Relaxed surfaces of BaCaO2 (Pnma)

Miller indices refer to the conventional cell with roughly a = 6.2 Å, b = 3.7 Å, c = 12.0 Å. A slab's termination, or an adsorbate's site, needn't be the most stable one. Unless it was free, the lattice is the bulk crystal's, which may come from another functional.

A (011) slab (12 Ba, 12 Ca and 24 O atoms), relaxed in r2SCAN:
48
Lattice="6.2558 0 0 0 12.6817 0 0 0 25.6852" pbc="T T F"
Ba 3.496 6.145 8.201
Ba 5.888 12.486 8.201
O 1.695 1.201 8.628
O 1.433 7.542 8.628
Ca 3.427 2.706 8.849
Ca 5.956 9.046 8.849
O 5.035 4.311 9.312
O 4.348 10.652 9.312
O 2.145 4.436 9.391
O 0.983 10.777 9.391
Ca 0.442 5.908 9.776
Ca 2.686 12.249 9.776
O 4.506 1.111 10.102
O 4.878 7.451 10.102
Ba 0.453 2.635 10.529
Ba 2.675 8.976 10.529
Ba 3.623 4.979 11.617
Ba 5.76 11.32 11.617
O 1.851 0.003 11.916
O 1.277 6.344 11.916
Ca 3.62 1.532 12.288
Ca 5.764 7.873 12.288
O 2.1 3.19 12.827
O 1.028 9.531 12.827
O 5.228 3.15 12.859
O 4.156 9.491 12.859
Ca 0.492 4.809 13.397
Ca 2.636 11.15 13.397
O 4.979 6.338 13.77
O 4.405 12.679 13.77
Ba 0.495 1.362 14.069
Ba 2.632 7.702 14.069
Ba 3.581 3.706 15.156
Ba 5.803 10.046 15.156
O 1.378 5.23 15.583
O 1.75 11.571 15.583
Ca 3.57 0.433 15.909
Ca 5.814 6.774 15.909
O 5.273 1.905 16.294
O 4.111 8.246 16.294
O 1.908 2.03 16.373
O 1.22 8.371 16.373
Ca 0.299 3.635 16.836
Ca 2.828 9.976 16.836
O 4.822 5.14 17.058
O 4.561 11.481 17.058
Ba 0.368 0.196 17.484
Ba 2.76 6.536 17.484

A (011) slab with F added as an adsorbate (12 Ba, 12 Ca, 1 F and 24 O atoms, net moment 1 μB), relaxed in r2SCAN with the first 32 atoms held:
49
Lattice="6.2558 0 0 0 12.6817 0 0 0 25.6852" pbc="T T F"
Ba 3.496 6.145 6.951
Ba 5.888 12.486 6.951
O 1.695 1.201 7.378
O 1.433 7.542 7.378
Ca 3.427 2.706 7.599
Ca 5.956 9.046 7.599
O 5.035 4.311 8.062
O 2.145 4.436 8.141
O 4.348 10.652 8.062
O 0.983 10.777 8.141
Ca 0.442 5.908 8.526
Ca 2.686 12.249 8.526
O 4.506 1.111 8.852
O 4.878 7.451 8.852
Ba 0.453 2.635 9.279
Ba 2.675 8.976 9.279
Ba 3.623 4.979 10.367
Ba 5.76 11.32 10.367
O 1.851 0.003 10.666
O 1.277 6.344 10.666
Ca 3.62 1.532 11.038
Ca 5.764 7.873 11.038
O 2.1 3.19 11.577
O 5.228 3.15 11.609
O 1.028 9.531 11.577
O 4.156 9.491 11.609
Ca 0.492 4.809 12.147
Ca 2.636 11.15 12.147
O 4.979 6.338 12.52
O 4.405 12.679 12.52
Ba 0.495 1.362 12.819
Ba 2.632 7.702 12.819
Ba 3.573 3.727 13.914
Ba 5.817 10.092 13.906
O 1.362 5.262 14.282
O 1.787 11.555 14.352
Ca 5.797 6.772 14.644
Ca 3.584 0.416 14.652
O 1.882 1.982 15.019
O 4.111 8.333 14.979
O 5.305 1.899 15.087
O 1.23 8.397 15.139
Ca 0.321 3.743 15.745
O 4.74 5.154 15.673
Ca 2.854 9.995 15.654
O 4.6 11.498 15.82
Ba 0.363 0.235 16.322
Ba 2.719 6.368 16.403
F 1.377 4.52 17.48

A (011) slab with F added as an adsorbate (12 Ba, 12 Ca, 1 F and 24 O atoms, net moment 1 μB), relaxed in HSE06+D4 with the first 32 atoms held:
49
Lattice="6.2558 0 0 0 12.6817 0 0 0 25.6852" pbc="T T F"
Ba 3.496 6.145 6.951
Ba 5.888 12.486 6.951
O 1.695 1.201 7.378
O 1.433 7.542 7.378
Ca 3.427 2.706 7.599
Ca 5.956 9.046 7.599
O 5.035 4.311 8.062
O 2.145 4.436 8.141
O 4.348 10.652 8.062
O 0.983 10.777 8.141
Ca 0.442 5.908 8.526
Ca 2.686 12.249 8.526
O 4.506 1.111 8.852
O 4.878 7.451 8.852
Ba 0.453 2.635 9.279
Ba 2.675 8.976 9.279
Ba 3.623 4.979 10.367
Ba 5.76 11.32 10.367
O 1.851 0.003 10.666
O 1.277 6.344 10.666
Ca 3.62 1.532 11.038
Ca 5.764 7.873 11.038
O 2.1 3.19 11.577
O 5.228 3.15 11.609
O 1.028 9.531 11.577
O 4.156 9.491 11.609
Ca 0.492 4.809 12.147
Ca 2.636 11.15 12.147
O 4.979 6.338 12.52
O 4.405 12.679 12.52
Ba 0.495 1.362 12.819
Ba 2.632 7.702 12.819
Ba 5.782 10.159 13.842
Ba 3.555 3.675 13.877
O 1.344 5.335 14.292
O 1.779 11.49 14.348
Ca 3.588 0.445 14.631
Ca 5.726 6.731 14.618
O 1.887 1.966 14.928
O 3.958 8.3 14.99
O 5.26 1.906 15.057
O 1.25 8.406 15.322
O 4.731 5.134 15.649
Ca 0.306 3.709 15.664
Ca 2.908 10.082 15.704
O 4.646 11.481 15.751
Ba 0.381 0.338 16.241
Ba 2.737 6.218 16.444
F 1.342 4.4 17.462

A (011) slab (12 Ba, 12 Ca and 24 O atoms), relaxed in HSE06+D4 with the first 32 atoms held:
48
Lattice="6.2558 0 0 0 12.6817 0 0 0 25.6852" pbc="T T F"
Ba 3.496 6.145 6.951
Ba 5.888 12.486 6.951
O 1.695 1.201 7.378
O 1.433 7.542 7.378
Ca 3.427 2.706 7.599
Ca 5.956 9.046 7.599
O 5.035 4.311 8.062
O 2.145 4.436 8.141
O 4.348 10.652 8.062
O 0.983 10.777 8.141
Ca 0.442 5.908 8.526
Ca 2.686 12.249 8.526
O 4.506 1.111 8.852
O 4.878 7.451 8.852
Ba 0.453 2.635 9.279
Ba 2.675 8.976 9.279
Ba 3.623 4.979 10.367
Ba 5.76 11.32 10.367
O 1.851 0.003 10.666
O 1.277 6.344 10.666
Ca 3.62 1.532 11.038
Ca 5.764 7.873 11.038
O 2.1 3.19 11.577
O 5.228 3.15 11.609
O 1.028 9.531 11.577
O 4.156 9.491 11.609
Ca 0.492 4.809 12.147
Ca 2.636 11.15 12.147
O 4.979 6.338 12.52
O 4.405 12.679 12.52
Ba 0.495 1.362 12.819
Ba 2.632 7.702 12.819
Ba 3.566 3.691 13.895
Ba 5.818 10.032 13.895
O 1.381 5.222 14.325
O 1.747 11.563 14.325
Ca 3.568 0.424 14.642
Ca 5.815 6.765 14.642
O 5.267 1.896 15.024
O 4.117 8.236 15.024
O 1.898 2.021 15.09
O 1.23 8.362 15.09
Ca 0.287 3.626 15.55
Ca 2.84 9.967 15.55
O 4.813 5.127 15.773
O 4.571 11.468 15.773
Ba 0.358 0.188 16.189
Ba 2.77 6.529 16.189
